Relaxed surfaces of SrIrO3 (R-3)

Miller indices refer to the conventional cell with roughly a = 5.5 Å, c = 16.0 Å. A slab's termination, or an adsorbate's site, needn't be the most stable one. Unless it was free, the lattice is the bulk crystal's, which may come from another functional.

A (0001) slab (4 Ir, 12 O and 4 Sr atoms), relaxed in r2SCAN:
20
Lattice="5.5525 0 0 -2.7762 4.8086 0 0 0 24.7804" pbc="T T F"
Sr 0 0 8.618
O 3.188 0.022 8.585
O 1.201 2.037 8.585
O 3.939 2.75 8.585
Ir 0 3.206 9.633
Ir 2.776 1.603 9.702
O -0.897 1.646 10.695
O 1.799 3.209 10.695
O -0.902 4.762 10.695
Sr 0 0 12.184
Sr 0 3.206 12.605
O 0.897 1.56 14.094
O -1.874 3.252 14.094
O 0.977 4.805 14.094
Ir 2.776 1.603 15.087
Ir 0 0 15.155
O 1.613 0.455 16.204
O 4.351 1.169 16.204
Sr 0 3.206 16.17
O 2.364 3.184 16.204
